Relaxed structures: Ti2Mo2Ru

In Ti2Mo2Ru, one Ti atom in 10 was replaced by Mg, Sc or Zr. All runs used one cell of 25 atoms, in which the atoms and the lattice relaxed.

Ti2Mo2Ru (I4/mmm), relaxed in r2SCAN+D3(BJ)-ATM:
{"group": "I4/mmm", "cell": {"a": 3.099, "c": 15.669}, "sites": [["Mo", "4e", 0, 0, 0.2028], ["Ru", "2a", 0, 0, 0], ["Ti", "4e", 0, 0, 0.4036]]}

Ti2Mo2Ru (I4/mmm), relaxed in HSE06:
{"group": "I4/mmm", "cell": {"a": 3.091, "c": 15.687}, "sites": [["Mo", "4e", 0, 0, 0.2034], ["Ru", "2a", 0, 0, 0], ["Ti", "4e", 0, 0, 0.4038]]}

Mg substituting for Ti in Ti2Mo2Ru (I4/mmm), 1 in 10, relaxed in r2SCAN:
{"group": "I4", "cell": {"a": 6.958, "c": 15.712}, "sites": [["Mg", "2a", 0, 0, 0.206], ["Mo", "2a", 0, 0, 0.0034], ["Mo", "2a", 0, 0, 0.5964], ["Mo", "8c", 0.1006, 0.2996, 0.5027], ["Mo", "8c", 0.1006, 0.3029, 0.0953], ["Ru", "2a", 0, 0, 0.7997], ["Ru", "8c", 0.1026, 0.3054, 0.3018], ["Ti", "2a", 0, 0, 0.3938], ["Ti", "8c", 0.1004, 0.2997, 0.8964], ["Ti", "8c", 0.1017, 0.3007, 0.704]]}

Mg substituting for Ti in Ti2Mo2Ru (I4/mmm), 1 in 10, relaxed in PBEsol:
{"group": "I4", "cell": {"a": 6.912, "c": 15.578}, "sites": [["Mg", "2a", 0, 0, 0.2059], ["Mo", "2a", 0, 0, 0.0028], ["Mo", "2a", 0, 0, 0.5968], ["Mo", "8c", 0.1006, 0.303, 0.0957], ["Mo", "8c", 0.1007, 0.2996, 0.5023], ["Ru", "2a", 0, 0, 0.7996], ["Ru", "8c", 0.1026, 0.3056, 0.3018], ["Ti", "2a", 0, 0, 0.3941], ["Ti", "8c", 0.1005, 0.2996, 0.8967], ["Ti", "8c", 0.1021, 0.3007, 0.7037]]}

Mg substituting for Ti in Ti2Mo2Ru (I4/mmm), 1 in 10, relaxed in r2SCAN+D3(BJ)-ATM:
{"group": "I4", "cell": {"a": 6.941, "c": 15.669}, "sites": [["Mg", "2a", 0, 0, 0.206], ["Mo", "2a", 0, 0, 0.0033], ["Mo", "2a", 0, 0, 0.5965], ["Mo", "8c", 0.1006, 0.3029, 0.0955], ["Mo", "8c", 0.1006, 0.2996, 0.5026], ["Ru", "2a", 0, 0, 0.7997], ["Ru", "8c", 0.1025, 0.3052, 0.3018], ["Ti", "2a", 0, 0, 0.3938], ["Ti", "8c", 0.1004, 0.2997, 0.8964], ["Ti", "8c", 0.1018, 0.3008, 0.7039]]}

Mg substituting for Ti in Ti2Mo2Ru (I4/mmm), 1 in 10, relaxed in HSE06:
{"group": "I4", "cell": {"a": 6.923, "c": 15.689}, "sites": [["Mg", "2a", 0, 0, 0.2063], ["Mo", "2a", 0, 0, 0.0039], ["Mo", "2a", 0, 0, 0.5961], ["Mo", "8c", 0.1006, 0.3032, 0.0947], ["Mo", "8c", 0.1006, 0.2997, 0.5032], ["Ru", "2a", 0, 0, 0.7996], ["Ru", "8c", 0.1027, 0.3056, 0.302], ["Ti", "2a", 0, 0, 0.3935], ["Ti", "8c", 0.1003, 0.2997, 0.896], ["Ti", "8c", 0.1012, 0.3007, 0.7042]]}

Sc substituting for Ti in Ti2Mo2Ru (I4/mmm), 1 in 10, relaxed in r2SCAN:
{"group": "I4", "cell": {"a": 6.97, "c": 15.768}, "sites": [["Mo", "2a", 0, 0, 0.0024], ["Mo", "2a", 0, 0, 0.5969], ["Mo", "8c", 0.0996, 0.2999, 0.5029], ["Mo", "8c", 0.1014, 0.3029, 0.0953], ["Ru", "2a", 0, 0, 0.7999], ["Ru", "8c", 0.1022, 0.3045, 0.3018], ["Sc", "2a", 0, 0, 0.2051], ["Ti", "2a", 0, 0, 0.3972], ["Ti", "8c", 0.0983, 0.2994, 0.7036], ["Ti", "8c", 0.0996, 0.2999, 0.8961]]}

Sc substituting for Ti in Ti2Mo2Ru (I4/mmm), 1 in 10, relaxed in PBEsol:
{"group": "I4", "cell": {"a": 6.921, "c": 15.629}, "sites": [["Mo", "2a", 0, 0, 0.0021], ["Mo", "2a", 0, 0, 0.5972], ["Mo", "8c", 0.0998, 0.2999, 0.5025], ["Mo", "8c", 0.1013, 0.3027, 0.0957], ["Ru", "2a", 0, 0, 0.7999], ["Ru", "8c", 0.1021, 0.3044, 0.3017], ["Sc", "2a", 0, 0, 0.2048], ["Ti", "2a", 0, 0, 0.3974], ["Ti", "8c", 0.0986, 0.2994, 0.7033], ["Ti", "8c", 0.0997, 0.2999, 0.8964]]}

Sc substituting for Ti in Ti2Mo2Ru (I4/mmm), 1 in 10, relaxed in r2SCAN+D3(BJ)-ATM:
{"group": "I4", "cell": {"a": 6.953, "c": 15.725}, "sites": [["Mo", "2a", 0, 0, 0.0024], ["Mo", "2a", 0, 0, 0.597], ["Mo", "8c", 0.0996, 0.2999, 0.5028], ["Mo", "8c", 0.1014, 0.3028, 0.0954], ["Ru", "2a", 0, 0, 0.7999], ["Ru", "8c", 0.1022, 0.3044, 0.3017], ["Sc", "2a", 0, 0, 0.205], ["Ti", "2a", 0, 0, 0.3972], ["Ti", "8c", 0.0984, 0.2994, 0.7036], ["Ti", "8c", 0.0996, 0.2999, 0.8961]]}

Sc substituting for Ti in Ti2Mo2Ru (I4/mmm), 1 in 10, relaxed in HSE06:
{"group": "I4", "cell": {"a": 6.936, "c": 15.743}, "sites": [["Mo", "2a", 0, 0, 0.0029], ["Mo", "2a", 0, 0, 0.5965], ["Mo", "8c", 0.0994, 0.2999, 0.5033], ["Mo", "8c", 0.1015, 0.3031, 0.0947], ["Ru", "2a", 0, 0, 0.7999], ["Ru", "8c", 0.1023, 0.3047, 0.3019], ["Sc", "2a", 0, 0, 0.2052], ["Ti", "2a", 0, 0, 0.397], ["Ti", "8c", 0.0981, 0.2994, 0.7038], ["Ti", "8c", 0.0997, 0.2999, 0.8959]]}

Zr substituting for Ti in Ti2Mo2Ru (I4/mmm), 1 in 10, relaxed in r2SCAN:
{"group": "I4", "cell": {"a": 6.98, "c": 15.803}, "sites": [["Mo", "2a", 0, 0, 0.0019], ["Mo", "2a", 0, 0, 0.5971], ["Mo", "8c", 0.0993, 0.2999, 0.5027], ["Mo", "8c", 0.1015, 0.303, 0.0953], ["Ru", "2a", 0, 0, 0.8002], ["Ru", "8c", 0.1019, 0.3044, 0.3017], ["Ti", "2a", 0, 0, 0.3989], ["Ti", "8c", 0.0964, 0.2984, 0.7034], ["Ti", "8c", 0.0998, 0.2998, 0.8963], ["Zr", "2a", 0, 0, 0.204]]}

Zr substituting for Ti in Ti2Mo2Ru (I4/mmm), 1 in 10, relaxed in PBEsol:
{"group": "I4", "cell": {"a": 6.932, "c": 15.661}, "sites": [["Mo", "2a", 0, 0, 0.0015], ["Mo", "2a", 0, 0, 0.5975], ["Mo", "8c", 0.0995, 0.2999, 0.5022], ["Mo", "8c", 0.1014, 0.303, 0.0958], ["Ru", "2a", 0, 0, 0.8002], ["Ru", "8c", 0.1019, 0.3044, 0.3017], ["Ti", "2a", 0, 0, 0.3991], ["Ti", "8c", 0.0966, 0.2984, 0.7031], ["Ti", "8c", 0.0998, 0.2998, 0.8967], ["Zr", "2a", 0, 0, 0.2038]]}

Zr substituting for Ti in Ti2Mo2Ru (I4/mmm), 1 in 10, relaxed in r2SCAN+D3(BJ)-ATM:
{"group": "I4", "cell": {"a": 6.963, "c": 15.76}, "sites": [["Mo", "2a", 0, 0, 0.0018], ["Mo", "2a", 0, 0, 0.5972], ["Mo", "8c", 0.0994, 0.2999, 0.5026], ["Mo", "8c", 0.1015, 0.303, 0.0954], ["Ru", "2a", 0, 0, 0.8002], ["Ru", "8c", 0.1019, 0.3043, 0.3017], ["Ti", "2a", 0, 0, 0.3989], ["Ti", "8c", 0.0964, 0.2984, 0.7034], ["Ti", "8c", 0.0998, 0.2998, 0.8964], ["Zr", "2a", 0, 0, 0.204]]}

Zr substituting for Ti in Ti2Mo2Ru (I4/mmm), 1 in 10, relaxed in HSE06:
{"group": "I4", "cell": {"a": 6.944, "c": 15.776}, "sites": [["Mo", "2a", 0, 0, 0.4023], ["Mo", "2a", 0, 0, 0.9968], ["Mo", "8c", 0.0991, 0.2999, 0.9032], ["Mo", "8c", 0.1016, 0.3031, 0.4949], ["Ru", "2a", 0, 0, 0.2002], ["Ru", "8c", 0.1018, 0.3042, 0.7017], ["Ti", "2a", 0, 0, 0.7987], ["Ti", "8c", 0.0962, 0.2984, 0.1036], ["Ti", "8c", 0.0998, 0.2997, 0.2961], ["Zr", "2a", 0, 0, 0.604]]}
